Relaxed structures: P42/nmc Zn3P2(001) on P213 ZrOS(100)

1 cell of Zn3P2(001) on 2 of ZrOS(100), with [100] along [011]; the film is strained by +0.9% and +0.9% in the plane and −0.9% along its normal. The learned potential PET-MAD placed the film on the substrate, for up to three pairs of terminations. DFT then relaxed up to 6 Å on each side of the interface, with the rest of the substrate held and the rest of the film rigid, and the same atoms of each slab alone.

The interface (28 O, 32 P, 28 S, 48 Zn and 28 Zr atoms), relaxed in r2SCAN+rVV10:
164
Lattice="5.708 5.708 0 -5.708 5.708 0 0 0 56" pbc="T T F"
S -3.13 8.063 6.707
S 2.578 8.063 6.707
O -0.296 3.293 6.865
O -0.296 9.001 6.865
Zr 1.189 4.28 7.55
Zr 1.189 9.988 7.55
Zr -1.046 1.896 8.098
Zr -1.046 7.604 8.098
O -5.16 6.179 8.369
O 0.548 6.179 8.369
S -2.275 5.222 8.62
S 3.433 5.222 8.62
O -2.269 2.306 9.718
S 0.511 3.268 9.708
O -2.269 8.014 9.718
S 0.511 8.976 9.708
Zr -3.879 6.698 10.003
Zr 1.829 6.698 10.003
Zr -1.859 3.899 10.98
Zr 3.849 3.899 10.98
O -3.409 5.192 11.384
O 2.299 5.192 11.384
S -0.448 0.463 11.459
S -0.448 6.171 11.459
S 2.381 2.381 12.426
S 2.381 8.089 12.426
O -0.54 3.394 12.494
O -0.54 9.102 12.494
Zr -4.686 4.686 12.976
Zr 1.022 4.686 12.976
Zr -1.022 1.832 13.785
Zr -1.022 7.54 13.785
O 0.54 0.54 14.268
S -2.381 5.235 14.335
S 3.327 5.235 14.335
O 0.54 6.248 14.268
O -2.314 2.314 15.348
S 0.473 3.327 15.281
O -2.314 8.022 15.348
S 0.473 9.035 15.281
Zr -3.876 6.73 15.83
Zr 1.832 6.73 15.83
Zr -1.832 3.876 16.639
Zr 3.876 3.876 16.639
O -3.394 5.168 17.122
O 2.314 5.168 17.122
S -0.473 0.473 17.189
S -0.473 6.181 17.189
S 2.381 2.381 18.135
S 2.381 8.089 18.135
O -0.54 3.394 18.202
O -0.54 9.102 18.202
Zr -4.686 4.686 18.684
Zr 1.022 4.686 18.684
Zr -1.022 1.832 19.493
Zr -1.022 7.54 19.493
O 0.54 0.54 19.976
S -2.381 5.235 20.043
S 3.327 5.235 20.043
O 0.54 6.248 19.976
S 0.465 3.316 21.017
O -2.331 8.006 21.041
S 0.471 9.046 20.977
O -2.315 2.339 21.071
Zr 1.831 6.768 21.513
Zr -3.871 6.704 21.558
Zr 3.823 3.865 22.311
Zr -1.83 3.863 22.419
O 2.282 5.193 22.751
S 5.207 6.148 22.765
O -3.358 5.173 22.923
S -0.503 6.192 22.859
O -0.577 9.054 23.806
S 2.35 2.399 23.872
S 2.384 8.065 23.919
O -0.589 3.448 24.099
Zr 1.018 4.739 24.32
Zr 0.91 10.311 24.353
Zr -0.931 1.593 25.046
Zr -0.96 7.474 25.185
S 3.357 5.047 25.535
O -5.151 6.157 25.505
O 0.409 6.053 25.683
S -2.516 6.453 26.818
P 0.412 9.092 26.818
P 3.434 6.444 27.151
Zn 1.213 6.965 27.396
Zn -0.416 2.189 28.247
Zn 4.736 4.746 28.228
Zn -3.631 4.755 28.15
Zn 1.316 3.924 28.363
Zn -1.223 7.412 28.454
P -2.352 3.205 29.398
P 0.492 6.057 29.498
P 3.318 3.356 29.628
P -5.088 6.086 29.568
Zn -0.787 4.392 30.649
Zn 2.253 7.215 30.586
Zn 1.804 1.951 30.91
Zn 4.717 4.899 30.945
Zn -3.676 4.562 31.105
Zn -0.825 7.494 31.19
P 0.476 3.312 32.309
P -2.356 6.118 32.27
P 0.509 8.997 32.344
P 3.348 6.153 32.385
Zn -0.921 1.9 33.482
Zn 1.909 4.699 33.478
Zn -1.099 4.93 33.838
Zn -3.613 7.378 33.836
Zn 1.75 7.781 33.948
Zn -0.754 10.239 33.947
P 0.465 0.501 35.133
P -2.311 3.334 35.133
P 0.527 6.104 35.132
P -2.406 8.979 35.128
Zn -3.984 4.563 36.318
Zn -0.73 7.756 36.313
Zn -1.131 1.711 36.428
Zn 2.131 4.899 36.422
Zn -0.905 4.72 36.786
Zn -3.807 7.604 36.783
P -2.36 6.158 37.879
P 0.493 9.011 37.886
P 0.494 3.303 37.977
P 3.349 6.157 37.984
Zn 1.902 7.603 39.077
Zn -0.903 10.43 39.078
Zn -3.581 4.898 39.439
Zn -1.134 7.418 39.437
Zn -0.732 2.046 39.549
Zn 1.725 4.56 39.546
P -2.408 3.272 40.733
P -5.182 6.104 40.734
P 0.465 6.207 40.73
P -2.31 9.042 40.734
Zn 1.752 2.071 41.918
Zn -0.756 4.529 41.915
Zn 4.607 4.93 42.028
Zn 2.094 7.379 42.025
Zn -3.795 4.7 42.386
Zn -0.916 7.607 42.385
P 0.494 3.297 43.489
P -2.356 6.153 43.481
P 3.348 6.153 43.588
P 0.497 9.008 43.578
Zn -0.923 1.896 44.667
Zn 1.904 4.709 44.663
Zn -1.084 4.898 45.039
Zn -3.631 7.406 45.038
Zn 1.746 7.784 45.134
Zn -0.746 10.247 45.13
P 0.445 0.468 46.332
P -2.318 3.269 46.335
P 3.316 3.337 46.323
P 0.552 6.138 46.325
Zn -3.479 5.046 47.363
Zn -1.229 7.274 47.351
Zn -0.651 2.145 47.571
Zn 1.655 4.468 47.564
Zn -0.91 4.711 48.216
Zn -3.774 7.629 48.221
P -2.348 6.165 49.186
P 0.505 3.309 49.331

The strained slab of P42/nmc Zn3P2(001) alone (32 P and 48 Zn atoms), relaxed in r2SCAN+rVV10:
80
Lattice="5.708 5.708 0 -5.708 5.708 0 0 0 35.84" pbc="T T F"
P 0.528 8.935 6.499
Zn 4.341 4.34 6.69
P 3.298 6.276 6.712
Zn 1.163 6.863 7.196
Zn -4.168 4.361 8.293
Zn -0.691 8.041 8.433
Zn -1.296 1.507 8.561
Zn 2.403 5.101 8.648
P -2.399 3.36 9.463
P -5.184 6.099 9.489
P 0.461 6.195 9.527
P -2.395 8.961 9.645
Zn -0.743 4.493 10.639
Zn 1.674 1.98 10.749
Zn 4.646 4.908 10.827
Zn 2.131 7.453 10.787
Zn -3.732 4.702 11.172
Zn -0.916 7.621 11.281
P 0.473 3.32 12.283
P -2.352 6.162 12.306
P 3.343 6.164 12.382
P 0.532 9.04 12.37
Zn -0.926 1.911 13.479
Zn 1.904 4.71 13.475
Zn -1.104 4.94 13.835
Zn -3.618 7.388 13.833
Zn 1.745 7.792 13.945
Zn -0.759 10.25 13.944
P 0.46 0.511 15.13
P -2.316 3.344 15.13
P 0.522 6.114 15.13
P -2.411 8.989 15.125
Zn -3.989 4.573 16.315
Zn -0.735 7.767 16.311
Zn -1.136 1.721 16.426
Zn 2.127 4.909 16.419
Zn 1.896 1.906 16.781
Zn -0.909 4.73 16.783
P -2.365 6.169 17.876
P 0.489 9.022 17.884
P 0.49 3.313 17.974
P 3.344 6.168 17.981
Zn 1.897 7.613 19.074
Zn -0.908 10.441 19.075
Zn -3.586 4.908 19.437
Zn -1.139 7.428 19.434
Zn -0.737 2.056 19.546
Zn 1.72 4.571 19.544
P -2.413 3.282 20.73
P -5.187 6.115 20.731
P 0.46 6.217 20.728
P -2.314 9.052 20.731
Zn 1.747 2.081 21.916
Zn -0.761 4.539 21.913
Zn 4.602 4.941 22.026
Zn 2.089 7.389 22.023
Zn -3.8 4.711 22.384
Zn -0.921 7.617 22.382
P 0.489 3.308 23.487
P -2.361 6.163 23.478
P 3.343 6.164 23.585
P 0.492 9.019 23.576
Zn -0.928 1.906 24.665
Zn 1.899 4.72 24.66
Zn -1.089 4.909 25.036
Zn -3.636 7.416 25.036
Zn 1.741 7.794 25.131
Zn -0.751 10.257 25.128
P 0.44 0.478 26.33
P -2.322 3.28 26.332
P 3.311 3.348 26.32
P 0.547 6.148 26.323
Zn -1.234 7.285 27.349
Zn -3.483 5.056 27.36
Zn -0.656 2.156 27.569
Zn 1.65 4.478 27.562
Zn 1.929 1.932 28.218
Zn -0.915 4.721 28.213
P -2.352 6.175 29.183
P 0.5 3.319 29.328

The interface (28 O, 32 P, 28 S, 48 Zn and 28 Zr atoms), relaxed in r2SCAN+rVV10:
164
Lattice="5.708 5.708 0 -5.708 5.708 0 0 0 57.6" pbc="T T F"
S -0.158 0.614 6.825
S -0.158 6.322 6.825
O -0.412 3.346 7.842
O -0.412 9.054 7.842
Zr 0.767 4.808 8.376
Zr 0.767 10.515 8.376
Zr -0.911 1.88 9.003
Zr -0.911 7.588 9.003
S -2.48 5.301 9.356
S 3.228 5.301 9.356
O 0.475 0.588 9.732
O 0.475 6.296 9.732
O -2.372 2.386 10.475
O -2.372 8.094 10.475
S 0.463 3.357 10.636
S 0.463 9.065 10.636
Zr -3.829 6.763 11.128
Zr 1.879 6.763 11.128
Zr -1.824 3.859 11.868
Zr -1.824 9.567 11.868
O -3.378 5.158 12.352
O 2.33 5.158 12.352
S -0.499 6.185 12.469
S 5.209 6.185 12.469
S 2.381 2.381 13.385
S 2.381 8.089 13.385
O -0.54 3.394 13.452
O -0.54 9.102 13.452
Zr -4.686 4.686 13.934
Zr 1.022 4.686 13.934
Zr -1.022 1.832 14.744
Zr -1.022 7.54 14.744
O 0.54 0.54 15.226
O 0.54 6.248 15.226
S -2.381 5.235 15.293
S 3.327 5.235 15.293
S 0.473 3.327 16.239
S 0.473 9.035 16.239
O -2.314 2.314 16.306
O -2.314 8.022 16.306
Zr -3.876 6.73 16.788
Zr 1.832 6.73 16.788
Zr -1.832 3.876 17.598
Zr 3.876 3.876 17.598
S -0.473 0.473 18.147
O -3.394 5.168 18.08
O 2.314 5.168 18.08
S -0.473 6.181 18.147
S 2.381 2.381 19.093
S 2.381 8.089 19.093
O -0.54 3.394 19.16
O -0.54 9.102 19.16
Zr -4.686 4.686 19.642
Zr 1.022 4.686 19.642
Zr -1.022 1.832 20.452
Zr -1.022 7.54 20.452
O 0.54 0.54 20.934
O 0.54 6.248 20.934
S -2.381 5.235 21.001
S 3.327 5.235 21.001
S 0.47 3.337 21.94
O -2.323 8.046 22.003
O 3.371 8.017 22.023
S 0.479 9.027 21.984
Zr -3.878 6.747 22.482
Zr 1.833 6.708 22.51
Zr -1.869 3.893 23.272
Zr -1.829 9.55 23.354
S -0.49 0.49 23.74
S -0.506 6.197 23.73
O -3.39 5.188 23.79
O 2.381 5.202 23.885
S 2.316 2.354 24.802
O -0.583 3.5 24.82
S 2.408 8.1 24.949
O -0.612 9.077 25.016
Zr 0.943 4.724 25.31
Zr 0.948 10.389 25.264
Zr -0.914 1.879 26.092
Zr -1.132 7.299 26.157
O -0.049 0.151 26.518
O 0.4 6.183 26.531
P -2.949 5.495 27.214
S 0.819 3.363 27.502
Zn 0.905 1.016 28.272
S -1.375 8.508 28.267
Zn -1.997 3.93 28.543
P -1.59 1.656 28.567
Zn -2.328 6.64 29.443
Zn 0.11 9.078 29.854
Zn 0.01 3.117 29.951
Zn 3.072 6.264 30.25
P 1.741 1.918 30.925
P -1.255 4.933 30.851
P 1.576 7.809 31.051
P 4.621 4.849 31.154
Zn 0.393 6.08 32.131
Zn -2.466 3.296 32.241
Zn 2.904 3.59 32.166
Zn 0.118 0.762 32.316
Zn -2.744 6.152 32.614
Zn 0.132 9.011 32.779
P 1.61 4.831 33.726
P -1.239 1.984 33.844
P -4.136 4.763 33.848
P -1.341 7.571 33.786
Zn 0.2 3.439 34.941
Zn 3.03 6.238 34.937
Zn 0.022 6.468 35.297
Zn -2.492 8.916 35.295
Zn -2.837 3.612 35.407
Zn -5.341 6.07 35.406
P 1.586 2.039 36.592
P 4.423 4.81 36.587
P -1.19 4.872 36.592
P 1.648 7.643 36.592
Zn -2.863 6.101 37.777
Zn 0.392 9.295 37.773
Zn -0.009 3.249 37.888
Zn 3.253 6.437 37.882
Zn 3.023 3.434 38.243
Zn 0.217 6.258 38.245
P -4.093 4.842 39.346
P -1.238 7.697 39.338
P -1.238 1.988 39.443
P 1.616 4.841 39.436
Zn 0.219 0.553 40.537
Zn -2.685 3.433 40.537
Zn -2.459 6.436 40.899
Zn -0.012 8.957 40.897
Zn 0.39 3.584 41.008
Zn 2.846 6.099 41.006
P 1.647 1.935 42.194
P -1.287 4.81 42.192
P 4.52 4.872 42.194
P 1.586 7.745 42.19
Zn 2.873 3.609 43.378
Zn 0.365 6.068 43.375
Zn 0.02 0.761 43.488
Zn -2.493 3.209 43.485
Zn -2.674 6.239 43.846
Zn 0.205 9.145 43.844
P 1.616 4.836 44.949
P -1.235 7.691 44.94
P -1.239 1.984 45.047
P -4.09 4.839 45.038
Zn 0.198 3.434 46.127
Zn 3.025 6.248 46.123
Zn 3.198 3.236 46.498
Zn 0.037 6.437 46.498
Zn -2.841 3.614 46.593
Zn -5.333 6.077 46.59
P 1.566 2.007 47.792
P -1.196 4.808 47.795
P 4.437 4.876 47.782
P 1.673 7.676 47.785
Zn -2.357 6.584 48.823
Zn -0.108 8.813 48.811
Zn 0.47 3.684 49.031
Zn 2.776 6.006 49.024
Zn 3.055 3.46 49.68
Zn 0.212 6.25 49.675
P -1.226 7.703 50.646
P 1.626 4.847 50.79

The interface (28 O, 32 P, 28 S, 48 Zn and 28 Zr atoms), relaxed in r2SCAN+rVV10:
164
Lattice="5.708 5.708 0 -5.708 5.708 0 0 0 57.6" pbc="T T F"
S -3.13 8.063 6.695
S 2.578 8.063 6.695
O -0.296 3.293 6.853
O -0.296 9.001 6.853
Zr 1.189 4.28 7.538
Zr 1.189 9.988 7.538
Zr -1.046 1.896 8.086
Zr -1.046 7.604 8.086
O -5.16 6.179 8.357
O 0.548 6.179 8.357
S -2.275 5.222 8.609
S 3.433 5.222 8.609
O -2.269 2.306 9.707
S 0.511 3.268 9.697
O -2.269 8.014 9.707
S 0.511 8.976 9.697
Zr -3.879 6.698 9.992
Zr 1.829 6.698 9.992
Zr -1.859 3.899 10.969
Zr 3.849 3.899 10.969
S -0.448 0.463 11.447
O -3.409 5.192 11.373
O 2.299 5.192 11.373
S -0.448 6.171 11.447
S 2.381 2.381 12.415
S 2.381 8.089 12.415
O -0.54 3.394 12.482
O -0.54 9.102 12.482
Zr -4.686 4.686 12.965
Zr 1.022 4.686 12.965
Zr -1.022 1.832 13.774
Zr -1.022 7.54 13.774
O 0.54 0.54 14.256
S -2.381 5.235 14.323
S 3.327 5.235 14.323
O 0.54 6.248 14.256
O -2.314 2.314 15.336
S 0.473 3.327 15.269
O -2.314 8.022 15.336
S 0.473 9.035 15.269
Zr -3.876 6.73 15.819
Zr 1.832 6.73 15.819
Zr -1.832 3.876 16.628
Zr 3.876 3.876 16.628
O -3.394 5.168 17.11
O 2.314 5.168 17.11
S -0.473 0.473 17.177
S -0.473 6.181 17.177
S 2.381 2.381 18.123
S 2.381 8.089 18.123
O -0.54 3.394 18.19
O -0.54 9.102 18.19
Zr -4.686 4.686 18.673
Zr 1.022 4.686 18.673
Zr -1.022 1.832 19.482
Zr -1.022 7.54 19.482
O 0.54 0.54 19.964
S -2.381 5.235 20.031
S 3.327 5.235 20.031
O 0.54 6.248 19.964
S 0.45 3.321 21.002
S 0.457 9.041 20.993
O -2.309 2.332 21.073
O -2.306 8.054 21.055
Zr -3.86 6.741 21.492
Zr 1.838 6.771 21.488
Zr 3.865 3.906 22.389
Zr -1.816 3.813 22.458
O 2.233 5.168 22.722
O -3.382 5.166 22.786
S -0.535 6.135 22.762
S 5.195 6.194 22.803
S 2.29 2.363 23.787
S 2.313 8.101 23.882
O -0.51 9.106 24.012
O -0.576 3.367 24.174
Zr 1.016 4.715 24.33
Zr -4.705 4.826 24.329
Zr -1.116 7.312 24.894
Zr -1.248 1.53 25.261
O 0.44 6.338 25.494
O 0.26 0.405 25.645
S 3.221 4.945 25.585
S -2.606 5.543 25.863
Zn 1.903 6.228 27.076
Zn -1.413 4.224 27.276
P 3.464 7.811 27.677
P 0.591 4.748 28.14
Zn 4.568 6.599 29.395
Zn 2.262 8.935 29.444
Zn 1.689 3.659 29.831
Zn -0.526 5.984 29.777
P -2.386 4.894 30.647
P 3.493 4.905 30.585
P 0.581 7.846 30.602
P 0.496 1.898 30.68
Zn -0.761 3.579 31.845
Zn 1.849 6.173 31.802
Zn -3.578 6.471 31.925
Zn -1.079 8.976 31.851
Zn 4.815 6.254 32.348
Zn 1.921 9.166 32.36
P 0.552 4.897 33.368
P 3.396 7.738 33.417
P -2.307 7.744 33.49
P 0.54 10.593 33.523
Zn 1.962 3.491 34.587
Zn -0.868 6.29 34.582
Zn -1.054 3.261 34.94
Zn 2.14 6.521 34.942
Zn -3.913 6.122 35.051
Zn -0.709 9.372 35.052
P 0.576 2.092 36.238
P -2.261 4.862 36.232
P 3.352 4.925 36.237
P 0.514 7.695 36.237
Zn 5.025 6.154 37.422
Zn 1.771 9.347 37.418
Zn 2.172 3.302 37.533
Zn -1.09 6.49 37.527
Zn -0.86 3.487 37.888
Zn 1.946 6.311 37.89
P 3.401 7.749 38.983
P 0.548 10.602 38.991
P 0.547 4.894 39.082
P -2.307 7.748 39.089
Zn -3.764 6.313 40.182
Zn -0.861 9.194 40.182
Zn 4.622 6.489 40.544
Zn 2.175 9.009 40.542
Zn 1.773 3.637 40.653
Zn -0.684 6.151 40.651
P 0.515 1.987 41.839
P -2.357 4.925 41.839
P 3.449 4.862 41.838
P 0.576 7.798 41.835
Zn -0.711 3.662 43.023
Zn 1.797 6.12 43.02
Zn -3.566 6.521 43.133
Zn -1.053 8.97 43.13
Zn 4.836 6.291 43.491
Zn 1.957 9.198 43.489
P 0.547 4.888 44.594
P 3.397 7.744 44.585
P -2.307 7.744 44.693
P 0.544 10.599 44.683
Zn 1.958 3.488 45.735
Zn -0.86 6.296 45.734
Zn -1.075 3.259 46.195
Zn -3.877 6.167 46.223
Zn 2.165 6.523 46.197
Zn -0.741 9.323 46.223
P 0.574 2.114 47.441
P -2.226 4.902 47.444
P 3.315 4.878 47.445
P 0.522 7.672 47.443
Zn 5.085 6.063 48.296
Zn 1.709 9.437 48.306
Zn 2.245 3.197 48.607
Zn -1.155 6.586 48.602
P 0.542 10.614 50.013
P -2.304 7.743 50.293
Zn -3.794 6.312 50.904
Zn -0.867 9.236 50.883

The strained slab of P42/nmc Zn3P2(001) alone (32 P and 48 Zn atoms), relaxed in r2SCAN+rVV10:
80
Lattice="5.708 5.708 0 -5.708 5.708 0 0 0 38.4" pbc="T T F"
Zn -0.886 3.552 7.289
Zn 1.9 6.344 7.324
P 3.379 7.79 7.918
P 0.512 4.933 8.17
Zn 4.531 6.634 9.623
Zn 2.229 8.946 9.624
Zn 1.656 3.774 9.9
Zn -0.64 6.074 9.906
P 0.5 1.998 10.796
P -2.422 4.925 10.797
P 3.451 4.935 10.765
P 0.536 7.859 10.77
Zn -0.78 3.641 11.999
Zn 1.797 6.2 11.979
Zn -1.115 8.995 12.012
Zn -3.591 6.544 12.056
Zn 4.785 6.304 12.509
Zn 1.899 9.207 12.511
P 0.521 4.928 13.534
P -2.33 7.786 13.644
P 3.369 7.782 13.564
P 0.516 10.637 13.656
Zn 1.939 3.533 14.741
Zn -0.891 6.332 14.737
Zn -1.077 3.302 15.095
Zn 2.117 6.562 15.097
Zn -3.937 6.164 15.206
Zn -0.733 9.414 15.207
P 0.552 2.134 16.392
P -2.284 4.904 16.387
P 3.328 4.967 16.392
P 0.491 7.737 16.391
Zn 5.001 6.196 17.577
Zn 1.747 9.389 17.573
Zn 2.148 3.343 17.688
Zn -1.114 6.532 17.681
Zn -0.884 3.528 18.042
Zn 1.922 6.352 18.045
P 3.377 7.791 19.138
P 0.524 10.644 19.145
P 0.523 4.936 19.236
P -2.331 7.79 19.243
Zn -3.788 6.355 20.337
Zn -0.884 9.236 20.336
Zn 4.598 6.531 20.699
Zn 2.151 9.051 20.696
Zn 1.749 3.679 20.808
Zn -0.707 6.193 20.805
P 0.492 2.029 21.993
P 3.426 4.904 21.992
P -2.381 4.966 21.993
P 0.553 7.839 21.99
Zn -0.735 3.703 23.177
Zn 1.774 6.162 23.174
Zn -3.59 6.563 23.287
Zn -1.076 9.011 23.284
Zn 4.812 6.333 23.645
Zn 1.933 9.239 23.644
P 0.523 4.93 24.748
P 3.373 7.785 24.74
P -2.33 7.786 24.847
P 0.52 10.641 24.837
Zn 1.934 3.529 25.89
Zn -0.884 6.337 25.888
Zn -1.098 3.3 26.349
Zn -3.9 6.209 26.377
Zn 2.142 6.565 26.352
Zn -0.765 9.365 26.378
P 0.551 2.156 27.596
P -2.25 4.944 27.598
P 3.292 4.92 27.599
P 0.498 7.714 27.598
Zn 5.061 6.105 28.451
Zn 1.686 9.479 28.46
Zn 2.221 3.239 28.761
Zn -1.178 6.627 28.756
P 0.519 10.655 30.168
P -2.327 7.785 30.447
Zn -0.89 9.277 31.038
Zn -3.817 6.353 31.059
